Relaxed surfaces of TaSnMg4N6 (C2)

Miller indices refer to the conventional cell with roughly a = 5.4 Å, b = 9.3 Å, c = 5.4 Å, beta = 109.5°. A slab's termination, or an adsorbate's site, needn't be the most stable one. Unless it was free, the lattice is the bulk crystal's, which may come from another functional.

A (10-1) slab (16 Mg, 24 N, 4 Sn and 4 Ta atoms), relaxed in r2SCAN:
48
Lattice="6.2213 0 0 0 9.3472 0 0 0 25.7339" pbc="T T F"
N 6.19 5.517 8.443
Sn 4.576 3.019 9.441
N 0.151 4.733 9.442
N 3.327 4.761 9.429
Mg 1.709 6.33 9.51
N 3.189 7.736 9.546
N 6.143 7.902 9.527
N 2.965 1.544 9.624
Mg 1.749 3.292 9.628
Ta 4.705 6.416 9.617
Mg 1.635 9.199 9.619
Mg 4.531 9.31 9.585
N 4.709 6.29 11.636
N 4.616 3.043 11.683
N 1.555 3.079 11.736
Mg 3.152 4.715 11.738
Mg 0.021 7.899 11.731
N 1.583 0.068 11.761
N 4.591 0.107 11.771
Ta 3.148 1.615 11.813
Mg 6.213 4.669 11.765
N 1.589 6.269 11.836
Sn 3.097 7.842 11.813
Mg 6.211 1.558 11.966
Mg 4.675 6.231 13.768
N 3.076 1.595 13.898
Sn 1.568 3.169 13.921
Ta 1.517 6.289 13.92
Mg 1.513 0.042 13.996
Mg 4.645 3.225 14.003
N 3.082 4.742 13.973
N 0.074 4.781 13.963
N 3.11 7.752 13.998
Mg 4.673 9.343 13.969
N 6.177 1.616 14.098
N 0.05 7.717 14.051
Ta 6.182 1.743 16.117
Mg 3.03 4.525 16.115
Mg 0.134 4.637 16.149
N 1.7 6.217 16.109
Mg 2.916 7.965 16.105
Mg 2.956 1.657 16.223
N 1.476 3.062 16.188
N 4.743 3.229 16.207
N 1.338 0.088 16.305
N 4.514 0.059 16.292
Sn 0.089 7.693 16.293
N 4.696 0.844 17.291

A (10-1) slab with Cl added as an adsorbate (1 Cl, 16 Mg, 24 N, 4 Sn and 4 Ta atoms), relaxed in r2SCAN with the first 24 atoms held:
49
Lattice="6.2213 0 0 0 9.3472 0 0 0 25.7339" pbc="T T F"
N 6.19 5.517 7.193
Sn 4.576 3.019 8.191
N 0.151 4.733 8.192
N 3.327 4.761 8.179
Mg 1.709 6.33 8.26
N 3.189 7.736 8.296
N 6.143 7.902 8.277
Mg 4.531 9.31 8.335
N 2.965 1.544 8.374
Mg 1.749 3.292 8.378
Ta 4.705 6.416 8.367
Mg 1.635 9.199 8.369
N 4.616 3.043 10.433
N 4.709 6.29 10.386
N 1.583 0.068 10.511
N 4.591 0.107 10.521
N 1.555 3.079 10.486
Mg 3.152 4.715 10.488
Mg 6.213 4.669 10.515
Mg 0.021 7.899 10.481
Ta 3.148 1.615 10.563
N 1.589 6.269 10.586
Sn 3.097 7.842 10.563
Mg 6.211 1.558 10.716
Mg 4.678 6.228 12.507
N 3.091 1.613 12.632
Mg 1.573 0.057 12.749
Sn 1.581 3.175 12.692
N 0.064 4.765 12.7
Ta 1.515 6.263 12.666
Mg 4.664 9.316 12.707
Mg 4.647 3.211 12.761
N 3.068 4.764 12.771
N 0.033 7.729 12.781
N 3.11 7.73 12.754
N 6.197 1.589 12.867
Ta 0 1.794 14.859
N 4.75 3.143 14.905
Mg 3.039 4.549 14.945
N 1.54 6.253 14.855
Sn 0.226 7.885 14.948
Mg 2.983 7.87 14.916
N 1.507 0.155 15.017
N 1.488 3.104 14.978
Mg 0.067 4.672 14.956
Mg 3.044 1.668 15.057
N 4.648 9.119 15.133
N 4.739 0.76 15.991
Cl 4.47 6.068 16.244

A (131) slab (16 Mg, 24 N, 4 Sn and 4 Ta atoms), relaxed in r2SCAN with the first 24 atoms held:
48
Lattice="6.9627 0 0 2.7955 8.3698 0 0 0 25.7367" pbc="T T F"
Mg 7.343 4.525 11.735
N 5.207 5.135 11.743
N 3.831 8.047 11.683
Sn 5.92 0.348 11.762
N 3.882 1.133 11.754
Mg 1.736 1.746 11.771
N 6.528 2.456 11.786
Ta 4.537 3.136 11.756
N 2.511 3.79 11.78
Mg 3.14 5.929 11.764
Mg 5.902 7.332 11.79
N 7.998 6.646 11.853
N 5.893 0.253 13.944
N 4.517 3.165 13.884
Mg 3.863 8.013 13.936
Mg 3.827 1.047 13.965
Mg 6.589 2.451 13.991
Sn 2.439 3.837 13.963
N 7.364 4.621 13.955
Mg 5.218 5.235 13.972
N 3.048 5.945 13.987
Ta 8.019 6.625 13.957
N 5.993 7.279 13.981
N 1.722 1.765 14.054
N 2.411 5.522 9.044
N 3.511 6.092 9.003
N 6.035 0.236 9.534
N 1.622 1.724 9.488
Sn 5.487 5.073 9.469
N 5.787 7.473 9.541
Mg 3.877 1.042 9.601
Mg 6.5 2.267 9.582
N 4.525 3.069 9.644
Mg 2.533 3.516 9.597
Mg 7.798 6.857 9.582
Ta 3.96 8.242 9.696
Mg 5.857 0.327 16.096
Ta 1.596 1.632 16.075
Mg 7.425 4.574 16.094
N 8.073 6.601 16.074
N 3.722 1.01 16.204
N 6.767 2.582 16.237
Mg 4.709 2.834 16.156
Mg 3.113 6.214 16.155
N 3.753 8.226 16.208
Sn 5.975 7.28 16.251
N 2.734 4.042 16.457
N 2.649 3.124 17.323

A (131) slab (16 Mg, 24 N, 4 Sn and 4 Ta atoms), relaxed in r2SCAN with the first 24 atoms held:
48
Lattice="6.9627 0 0 2.7955 8.3698 0 0 0 25.7367" pbc="T T F"
N 2.411 5.522 7.794
N 3.511 6.092 7.753
N 1.622 1.724 8.238
Sn 5.487 5.073 8.219
N 6.035 0.236 8.284
Mg 6.5 2.267 8.332
Mg 2.533 3.516 8.347
Mg 7.798 6.857 8.332
N 5.787 7.473 8.291
Mg 3.877 1.042 8.351
N 4.525 3.069 8.394
Ta 3.96 8.242 8.446
N 3.831 8.047 10.433
Sn 5.92 0.348 10.512
N 3.882 1.133 10.504
Mg 1.736 1.746 10.521
N 6.528 2.456 10.536
Ta 4.537 3.136 10.506
N 2.511 3.79 10.53
Mg 7.343 4.525 10.485
N 5.207 5.135 10.493
Mg 3.14 5.929 10.514
Mg 5.902 7.332 10.54
N 7.998 6.646 10.603
Mg 5.212 5.252 12.578
N 5.895 0.25 12.68
Mg 3.811 1.044 12.727
Mg 6.612 2.505 12.719
Sn 2.455 3.89 12.671
N 7.375 4.62 12.72
Mg 3.85 7.975 12.7
N 1.743 1.785 12.829
N 4.506 3.19 12.753
N 3.143 5.917 12.768
Ta 7.913 6.686 12.777
N 5.98 7.248 12.804
Ta 1.593 1.64 14.833
Mg 7.448 4.56 14.842
N 8.081 6.609 14.816
Mg 5.873 0.36 14.855
Mg 4.703 2.846 14.911
Mg 3.122 6.202 14.881
N 3.731 1.005 14.972
N 6.766 2.578 14.998
N 3.754 8.227 14.96
Sn 5.968 7.309 15.143
N 2.7 4.055 15.261
N 2.677 3.109 16.094

A (131) slab (16 Mg, 24 N, 4 Sn and 4 Ta atoms), relaxed in r2SCAN with the first 24 atoms held:
48
Lattice="6.9627 0 0 2.7955 8.3698 0 0 0 25.7367" pbc="T T F"
N 2.649 3.124 7.164
N 2.734 4.042 8.03
Sn 5.975 7.28 8.235
N 3.722 1.01 8.283
N 6.767 2.582 8.25
Mg 4.709 2.834 8.331
Mg 3.113 6.214 8.332
N 3.753 8.226 8.279
Mg 5.857 0.327 8.391
Ta 1.596 1.632 8.412
Mg 7.425 4.574 8.393
N 8.073 6.601 8.413
N 1.722 1.765 10.433
N 5.893 0.253 10.543
Mg 3.827 1.047 10.521
Mg 6.589 2.451 10.496
Sn 2.439 3.837 10.523
N 7.364 4.621 10.532
Mg 5.218 5.235 10.514
N 3.048 5.945 10.5
Ta 8.019 6.625 10.53
N 5.993 7.279 10.505
N 4.517 3.165 10.603
Mg 3.863 8.013 10.55
Mg 7.324 4.523 12.626
Mg 3.143 5.884 12.634
Sn 5.867 0.344 12.716
N 3.862 1.134 12.712
Mg 1.738 1.79 12.658
N 6.528 2.472 12.718
N 2.48 3.813 12.741
N 8.027 6.603 12.702
Mg 5.902 7.299 12.705
Ta 4.569 3.157 12.836
N 3.831 8.009 12.831
N 5.2 5.145 12.883
Ta 3.95 8.233 14.788
N 6.023 0.244 14.943
Mg 3.853 1.025 14.891
Mg 6.511 2.261 14.933
N 4.51 3.047 14.861
Mg 2.502 3.52 14.898
Mg 7.819 6.851 14.906
N 1.62 1.713 14.999
N 5.788 7.455 14.96
Sn 5.501 5.113 15.117
N 2.413 5.519 15.493
N 3.504 6.095 15.554

A (131) slab with Cl added as an adsorbate (1 Cl, 16 Mg, 24 N, 4 Sn and 4 Ta atoms), relaxed in r2SCAN with the first 24 atoms held:
49
Lattice="6.9627 0 0 2.7955 8.3698 0 0 0 25.7367" pbc="T T F"
N 2.411 5.522 7.794
N 3.511 6.092 7.753
N 1.622 1.724 8.238
Sn 5.487 5.073 8.219
N 6.035 0.236 8.284
Mg 6.5 2.267 8.332
Mg 2.533 3.516 8.347
Mg 7.798 6.857 8.332
N 5.787 7.473 8.291
Mg 3.877 1.042 8.351
N 4.525 3.069 8.394
Ta 3.96 8.242 8.446
N 3.831 8.047 10.433
Sn 5.92 0.348 10.512
N 3.882 1.133 10.504
Mg 1.736 1.746 10.521
N 6.528 2.456 10.536
Ta 4.537 3.136 10.506
N 2.511 3.79 10.53
Mg 7.343 4.525 10.485
N 5.207 5.135 10.493
Mg 3.14 5.929 10.514
Mg 5.902 7.332 10.54
N 7.998 6.646 10.603
Mg 5.233 5.229 12.561
N 5.926 0.223 12.683
Mg 3.859 1.083 12.71
Mg 6.609 2.477 12.731
N 4.525 3.213 12.733
Sn 2.462 3.84 12.701
N 7.37 4.611 12.743
Ta 8.012 6.616 12.679
Mg 3.876 7.982 12.699
N 1.765 1.775 12.845
N 3.058 5.931 12.81
N 5.968 7.22 12.77
Mg 5.912 0.38 14.841
N 3.847 1.061 14.896
Ta 1.616 1.698 14.87
Mg 7.365 4.521 14.895
N 7.935 6.643 14.891
Sn 6.026 7.513 14.897
N 6.76 2.405 14.992
Mg 4.678 2.891 15.039
Mg 3.003 6.122 14.981
N 3.953 8.083 15.016
N 2.444 4.028 15.075
N 2.689 3.089 15.983
Cl 5.205 5.119 16.127

A (131) slab with Cl added as an adsorbate (1 Cl, 16 Mg, 24 N, 4 Sn and 4 Ta atoms), relaxed in r2SCAN with the first 24 atoms held:
49
Lattice="6.9627 0 0 2.7955 8.3698 0 0 0 25.7367" pbc="T T F"
N 2.411 5.522 7.794
N 3.511 6.092 7.753
N 1.622 1.724 8.238
Sn 5.487 5.073 8.219
N 6.035 0.236 8.284
Mg 6.5 2.267 8.332
Mg 2.533 3.516 8.347
Mg 7.798 6.857 8.332
N 5.787 7.473 8.291
Mg 3.877 1.042 8.351
N 4.525 3.069 8.394
Ta 3.96 8.242 8.446
N 3.831 8.047 10.433
Sn 5.92 0.348 10.512
N 3.882 1.133 10.504
Mg 1.736 1.746 10.521
N 6.528 2.456 10.536
Ta 4.537 3.136 10.506
N 2.511 3.79 10.53
Mg 7.343 4.525 10.485
N 5.207 5.135 10.493
Mg 3.14 5.929 10.514
Mg 5.902 7.332 10.54
N 7.998 6.646 10.603
Sn 2.447 3.876 12.621
Mg 5.202 5.248 12.585
N 5.898 0.236 12.671
Mg 6.628 2.502 12.741
N 4.508 3.194 12.719
Mg 3.851 7.993 12.716
Mg 3.778 1.058 12.752
N 7.376 4.623 12.758
N 3.136 5.885 12.811
Ta 7.881 6.696 12.791
N 5.962 7.251 12.793
N 1.757 1.855 12.91
N 8.052 6.631 14.821
Mg 5.821 0.388 14.854
N 6.714 2.544 14.94
Mg 4.694 2.806 14.886
Mg 7.349 4.567 14.903
Mg 3.087 6.298 14.9
N 3.708 8.214 14.91
N 3.707 1.019 14.965
Ta 1.519 1.595 14.996
Sn 5.983 7.345 15.192
N 2.42 3.919 15.463
N 3.484 4.353 15.761
Cl 1.747 1.908 17.413

A (131) slab with Cl added as an adsorbate (1 Cl, 16 Mg, 24 N, 4 Sn and 4 Ta atoms), relaxed in r2SCAN with the first 24 atoms held:
49
Lattice="6.9627 0 0 2.7955 8.3698 0 0 0 25.7367" pbc="T T F"
N 2.411 5.522 7.794
N 3.511 6.092 7.753
N 1.622 1.724 8.238
Sn 5.487 5.073 8.219
N 6.035 0.236 8.284
Mg 6.5 2.267 8.332
Mg 2.533 3.516 8.347
Mg 7.798 6.857 8.332
N 5.787 7.473 8.291
Mg 3.877 1.042 8.351
N 4.525 3.069 8.394
Ta 3.96 8.242 8.446
N 3.831 8.047 10.433
Sn 5.92 0.348 10.512
N 3.882 1.133 10.504
Mg 1.736 1.746 10.521
N 6.528 2.456 10.536
Ta 4.537 3.136 10.506
N 2.511 3.79 10.53
Mg 7.343 4.525 10.485
N 5.207 5.135 10.493
Mg 3.14 5.929 10.514
Mg 5.902 7.332 10.54
N 7.998 6.646 10.603
Mg 5.195 5.269 12.559
N 5.895 0.24 12.7
Mg 3.825 1.037 12.703
Mg 6.644 2.496 12.687
N 4.547 3.188 12.704
Sn 2.477 3.912 12.712
N 7.355 4.649 12.749
N 5.964 7.276 12.659
Mg 3.886 7.925 12.683
N 1.763 1.731 12.811
N 3.153 5.915 12.828
Ta 7.771 6.709 12.756
Mg 5.94 0.434 14.781
Ta 1.655 1.551 14.763
Mg 4.776 2.908 14.805
N 6.844 2.522 14.925
Mg 7.319 4.577 14.855
Mg 3.043 6.282 14.876
N 7.944 6.652 14.938
N 3.846 8.162 14.991
N 3.748 1.198 15.053
Cl 4.659 4.89 16.104
Sn 6.33 7.685 16.067
N 1.834 2.232 17.149
N 1.879 2.584 18.19
